Relaxed structures: F-43m AlSb(110) on P-3m1 CaCd2Sb2(10-11)

6 cells of AlSb(110) on 4 of CaCd2Sb2(10-11), with [1-10] along [2-1-1-3]; the film is strained by +2.4% and −2.9% in the plane and +0.8% along its normal. The learned potential PET-MAD placed the film on the substrate, for up to three pairs of terminations. DFT then relaxed up to 6 Å on each side of the interface, with the rest of the substrate held and the rest of the film rigid, and the same atoms of each slab alone.

The interface (66 Al, 28 Ca, 56 Cd and 122 Sb atoms), relaxed in r2SCAN+rVV10:
272
Lattice="2.3329 8.5888 0 -16.3302 8.5888 0 0 0 60.48" pbc="T T F"
Cd -0.002 2.027 6.646
Cd -11.667 10.616 6.646
Cd -7.001 10.616 6.646
Cd -2.335 10.616 6.646
Sb -2.336 3.577 6.759
Sb -14.001 12.165 6.759
Sb -9.335 12.165 6.759
Sb -4.669 12.165 6.759
Ca -9.337 5.715 7.332
Ca -4.671 5.714 7.332
Ca -0.005 5.715 7.332
Ca -11.669 14.303 7.332
Sb -11.67 7.912 7.372
Sb -7.005 7.912 7.372
Sb -2.339 7.912 7.372
Sb -14.003 16.501 7.372
Cd -14.002 9.262 8.373
Cd -9.337 9.262 8.373
Cd -4.671 9.262 8.373
Cd -0.005 9.262 8.373
Cd -6.996 3.91 9.611
Cd -2.33 3.911 9.611
Cd -13.995 12.499 9.611
Cd -9.329 12.499 9.611
Sb -9.331 5.421 10.454
Sb -4.666 5.421 10.454
Sb 0 5.421 10.454
Sb -11.664 14.009 10.454
Ca -11.665 7.671 10.726
Ca -6.999 7.671 10.726
Ca -2.333 7.671 10.726
Ca -13.998 16.26 10.726
Sb -2.333 1.3 11.117
Sb -13.997 9.889 11.117
Sb -9.332 9.889 11.117
Sb -4.666 9.889 11.117
Cd -4.666 2.829 11.828
Cd 0 2.829 11.828
Cd -11.664 11.418 11.828
Cd -6.999 11.418 11.828
Cd -9.332 5.829 13.281
Cd -4.666 5.829 13.281
Cd 0 5.829 13.281
Cd -11.664 14.418 13.281
Sb -11.664 7.358 13.993
Sb -6.999 7.358 13.993
Sb -2.333 7.358 13.993
Sb -13.997 15.947 13.993
Ca -13.997 9.574 14.338
Ca -9.332 9.574 14.338
Ca -4.666 9.574 14.338
Ca 0 9.574 14.338
Sb -4.666 3.201 14.683
Sb 0 3.201 14.683
Sb -11.664 11.79 14.683
Sb -6.999 11.79 14.683
Cd -6.999 4.73 15.394
Cd -2.333 4.73 15.394
Cd -13.997 13.319 15.394
Cd -9.332 13.319 15.394
Cd -11.664 7.73 16.847
Cd -6.999 7.73 16.847
Cd -2.333 7.73 16.847
Cd -13.997 16.319 16.847
Sb -13.997 9.259 17.558
Sb -9.332 9.259 17.558
Sb -4.666 9.259 17.558
Sb 0 9.259 17.558
Ca -4.666 2.886 17.903
Ca 0 2.886 17.903
Ca -11.664 11.475 17.903
Ca -6.999 11.475 17.903
Sb -6.999 5.102 18.248
Sb -2.333 5.102 18.248
Sb -13.997 13.691 18.248
Sb -9.332 13.691 18.248
Cd -9.332 6.631 18.959
Cd -4.666 6.631 18.959
Cd 0 6.631 18.959
Cd -11.664 15.22 18.959
Cd -13.997 9.631 20.413
Cd -9.332 9.631 20.413
Cd -4.666 9.631 20.413
Cd 0 9.631 20.413
Sb -4.666 2.571 21.124
Sb 0 2.571 21.124
Sb -11.664 11.16 21.124
Sb -6.999 11.16 21.124
Ca -6.999 4.787 21.469
Ca -2.333 4.787 21.469
Ca -13.997 13.376 21.469
Ca -9.332 13.376 21.469
Sb -9.332 7.003 21.814
Sb -4.666 7.003 21.814
Sb 0 7.003 21.814
Sb -11.664 15.592 21.814
Cd -11.664 8.532 22.525
Cd -6.999 8.532 22.525
Cd -2.333 8.532 22.525
Cd -13.997 17.12 22.525
Cd -4.666 2.943 23.978
Cd 0 2.943 23.978
Cd -11.664 11.532 23.978
Cd -6.999 11.532 23.978
Sb -2.318 4.538 24.47
Sb -13.978 13.005 24.718
Sb -7.029 4.444 24.844
Sb -9.354 12.94 24.938
Ca -4.634 6.661 25.022
Ca 0.031 6.702 24.962
Ca -9.354 6.632 25.065
Ca -11.715 15.252 25.109
Sb 0.047 0.295 25.344
Sb -7.003 8.84 25.363
Sb -11.668 8.862 25.418
Sb -2.353 8.936 25.358
Cd -2.283 1.883 25.81
Cd -4.697 10.383 26.017
Cd -14.017 10.412 26.112
Cd -9.301 10.263 26.231
Cd -2.265 5.116 27.24
Cd -14.079 13.546 27.539
Cd -6.815 5.001 27.716
Cd -9.455 13.796 27.666
Sb 0.035 6.603 28.034
Sb -4.464 6.562 28.181
Sb -2.385 2.546 28.474
Ca -6.747 8.469 28.558
Ca -11.823 8.582 28.602
Ca -2.105 8.739 28.569
Cd -7.088 12.011 28.58
Sb -11.902 15.016 28.596
Ca -0.284 0.292 28.679
Sb -9.383 6.25 28.826
Sb -14.098 10.928 29.043
Sb -4.482 10.902 29.147
Sb -9.223 10.32 29.218
Cd -11.416 12.169 29.266
Cd -0.113 4.065 29.381
Cd -4.564 4.23 29.801
Al -8.848 5.475 31.492
Sb -6.744 7.092 31.491
Sb 0.236 9.557 31.536
Al -12.128 15.136 31.637
Sb -12.463 8.295 31.654
Al -7.874 9.549 31.677
Sb -5.844 11.393 31.674
Sb -1.125 5.145 31.777
Al -13.528 10.727 31.789
Al -3.214 3.451 31.856
Sb -11.637 12.583 31.978
Al -1.488 7.705 32.199
Sb -13.863 15.446 33.749
Sb -10.332 5.488 33.787
Al -5.49 6.608 33.808
Al -0.885 0.709 33.91
Al 0.455 5.049 33.894
Al -11.241 7.996 33.943
Sb -3.432 8.338 33.865
Sb -9.249 9.8 33.928
Al -4.257 10.893 33.872
Sb -15.172 11.064 33.861
Sb -4.623 4.07 33.991
Al -10.032 12.325 34.005
Al -8.919 5.125 36.048
Al -13.621 10.817 36.043
Al -12.46 15.134 36.028
Al -3.09 3.706 36.114
Sb -1.048 5.465 36.069
Sb -6.894 6.888 36.063
Al -1.95 7.981 36.089
Sb -12.753 8.299 36.098
Al -7.75 9.399 36.091
Sb 0.053 9.753 36.109
Sb -5.754 11.176 36.066
Sb -11.598 12.618 36.121
Al -0.769 0.819 38.271
Sb -4.577 4.022 38.271
Al 0.397 5.114 38.271
Al -5.435 6.545 38.271
Al -11.267 7.976 38.271
Sb -3.41 8.317 38.271
Sb -9.242 9.748 38.271
Al -4.269 10.839 38.271
Sb -15.075 11.18 38.271
Al -10.101 12.271 38.271
Sb -8.076 14.043 38.271
Sb -13.908 15.474 38.271
Al -3.102 3.682 40.467
Al -8.934 5.114 40.467
Sb -1.077 5.454 40.468
Sb -6.909 6.885 40.468
Al -1.936 7.976 40.467
Sb -12.742 8.317 40.468
Al -7.768 9.408 40.467
Sb 0.089 9.748 40.468
Al -13.6 10.839 40.467
Sb -5.743 11.18 40.468
Sb -11.575 12.611 40.468
Al -12.434 15.134 40.467
Al -0.769 0.819 42.664
Sb -4.577 4.022 42.664
Al 0.397 5.114 42.664
Al -5.435 6.545 42.664
Al -11.267 7.976 42.664
Sb -3.41 8.317 42.664
Sb -9.242 9.748 42.664
Al -4.269 10.839 42.664
Sb -15.075 11.18 42.664
Al -10.101 12.271 42.664
Sb -8.076 14.043 42.664
Sb -13.908 15.474 42.664
Al -3.102 3.682 44.86
Al -8.934 5.114 44.86
Sb -1.077 5.454 44.86
Sb -6.909 6.885 44.86
Al -1.936 7.976 44.86
Sb -12.742 8.317 44.86
Al -7.768 9.408 44.86
Sb 0.089 9.748 44.86
Al -13.6 10.839 44.86
Sb -5.743 11.18 44.86
Sb -11.575 12.611 44.86
Al -12.434 15.134 44.86
Al -0.769 0.819 47.057
Sb -4.577 4.022 47.057
Al 0.397 5.114 47.057
Al -5.435 6.545 47.057
Al -11.267 7.976 47.057
Sb -3.41 8.317 47.057
Sb -9.242 9.748 47.057
Al -4.269 10.839 47.057
Sb -15.075 11.18 47.057
Al -10.101 12.271 47.057
Sb -8.076 14.043 47.057
Sb -13.908 15.474 47.057
Al -3.081 3.687 49.228
Al -8.913 5.119 49.228
Al -1.914 7.982 49.228
Al -7.747 9.413 49.228
Al -13.579 10.845 49.228
Al -12.412 15.139 49.228
Sb -1.05 5.457 49.274
Sb -6.882 6.889 49.274
Sb -12.714 8.32 49.274
Sb 0.117 9.752 49.274
Sb -5.715 11.183 49.274
Sb -11.547 12.615 49.274
Sb -4.591 4.035 51.403
Sb -3.425 8.329 51.403
Sb -9.257 9.761 51.403
Sb -15.089 11.193 51.403
Sb -8.091 14.055 51.403
Sb -13.923 15.487 51.403
Al -0.793 0.836 51.543
Al 0.374 5.131 51.543
Al -5.459 6.562 51.543
Al -11.291 7.994 51.543
Al -4.292 10.857 51.543
Al -10.124 12.288 51.543
Al -2.64 3.552 53.104
Al -8.472 4.983 53.104
Al -1.474 7.846 53.104
Al -7.306 9.278 53.104
Al -13.138 10.709 53.104
Al -11.972 15.004 53.104
Sb -2.045 1.093 53.89
Sb -0.879 5.388 53.89
Sb -6.711 6.819 53.89
Sb -12.543 8.251 53.89
Sb -5.545 11.114 53.89
Sb -11.377 12.545 53.89

The strained slab of F-43m AlSb(110) alone (66 Al and 66 Sb atoms), relaxed in r2SCAN+rVV10:
132
Lattice="2.3329 8.5888 0 -16.3302 8.5888 0 0 0 35.84" pbc="T T F"
Sb -2.012 1.075 6.68
Sb -0.846 5.37 6.68
Sb -6.678 6.801 6.68
Sb -12.51 8.232 6.68
Sb -5.511 11.096 6.68
Sb -11.344 12.527 6.68
Al -2.621 3.537 7.464
Al -8.454 4.969 7.465
Al -1.454 7.832 7.464
Al -7.286 9.263 7.465
Al -13.119 10.695 7.464
Al -11.953 14.989 7.465
Al -0.775 0.809 9.046
Al 0.392 5.104 9.046
Al -5.441 6.535 9.046
Al -11.273 7.967 9.046
Al -4.274 10.83 9.046
Al -10.106 12.261 9.046
Sb -4.568 4.008 9.173
Sb -3.402 8.302 9.173
Sb -9.234 9.733 9.173
Sb -15.067 11.165 9.173
Sb -8.068 14.028 9.174
Sb -13.901 15.46 9.174
Sb -1.028 5.433 11.308
Sb -6.861 6.864 11.309
Sb -12.693 8.296 11.309
Sb 0.138 9.727 11.308
Sb -5.694 11.159 11.308
Sb -11.526 12.59 11.309
Al -3.062 3.664 11.358
Al -8.894 5.096 11.358
Al -1.896 7.959 11.358
Al -7.727 9.391 11.358
Al -13.56 10.822 11.358
Al -12.394 15.117 11.358
Al -0.745 0.799 13.528
Sb -4.552 4.002 13.528
Al 0.421 5.093 13.528
Al -5.411 6.525 13.528
Al -11.243 7.956 13.528
Sb -3.386 8.296 13.528
Sb -9.218 9.728 13.528
Al -4.244 10.819 13.528
Sb -15.05 11.159 13.528
Al -10.077 12.251 13.528
Sb -8.052 14.022 13.528
Sb -13.884 15.454 13.528
Al -3.078 3.662 15.724
Al -8.91 5.093 15.724
Sb -1.053 5.434 15.724
Sb -6.885 6.865 15.724
Al -1.912 7.956 15.724
Sb -12.717 8.296 15.724
Al -7.744 9.388 15.724
Sb 0.114 9.728 15.724
Al -13.576 10.819 15.724
Sb -5.719 11.159 15.724
Sb -11.551 12.591 15.724
Al -12.41 15.114 15.724
Al -0.745 0.799 17.921
Sb -4.552 4.002 17.921
Al 0.421 5.093 17.921
Al -5.411 6.525 17.921
Al -11.243 7.956 17.921
Sb -3.386 8.296 17.921
Sb -9.218 9.728 17.921
Al -4.244 10.819 17.921
Sb -15.05 11.159 17.921
Al -10.077 12.251 17.921
Sb -8.052 14.022 17.921
Sb -13.884 15.454 17.921
Al -3.078 3.662 20.117
Al -8.91 5.093 20.117
Sb -1.053 5.434 20.117
Sb -6.885 6.865 20.117
Al -1.912 7.956 20.117
Sb -12.717 8.296 20.117
Al -7.744 9.388 20.117
Sb 0.114 9.728 20.117
Al -13.576 10.819 20.117
Sb -5.719 11.159 20.117
Sb -11.551 12.591 20.117
Al -12.41 15.114 20.117
Al -0.745 0.799 22.314
Sb -4.552 4.002 22.314
Al 0.421 5.093 22.314
Al -5.411 6.525 22.314
Al -11.243 7.956 22.314
Sb -3.386 8.296 22.314
Sb -9.218 9.728 22.314
Al -4.244 10.819 22.314
Sb -15.05 11.159 22.314
Al -10.077 12.251 22.314
Sb -8.052 14.022 22.314
Sb -13.884 15.454 22.314
Al -3.057 3.667 24.485
Al -8.889 5.099 24.485
Sb -1.025 5.437 24.531
Sb -6.858 6.869 24.531
Al -1.89 7.962 24.485
Sb -12.69 8.3 24.531
Al -7.722 9.393 24.485
Sb 0.141 9.731 24.531
Al -13.555 10.825 24.485
Sb -5.691 11.163 24.531
Sb -11.523 12.594 24.531
Al -12.388 15.119 24.485
Sb -4.567 4.015 26.66
Sb -3.401 8.309 26.66
Sb -9.233 9.741 26.66
Sb -15.065 11.172 26.66
Sb -8.066 14.035 26.66
Sb -13.899 15.467 26.66
Al -0.769 0.816 26.8
Al 0.398 5.111 26.8
Al -5.434 6.542 26.8
Al -11.267 7.973 26.8
Al -4.268 10.836 26.8
Al -10.1 12.268 26.8
Al -2.616 3.532 28.361
Al -8.448 4.963 28.361
Al -1.449 7.826 28.361
Al -7.282 9.258 28.361
Al -13.114 10.689 28.361
Al -11.947 14.983 28.361
Sb -2.021 1.073 29.147
Sb -0.855 5.367 29.147
Sb -6.687 6.799 29.147
Sb -12.519 8.23 29.147
Sb -5.521 11.093 29.147
Sb -11.353 12.525 29.147
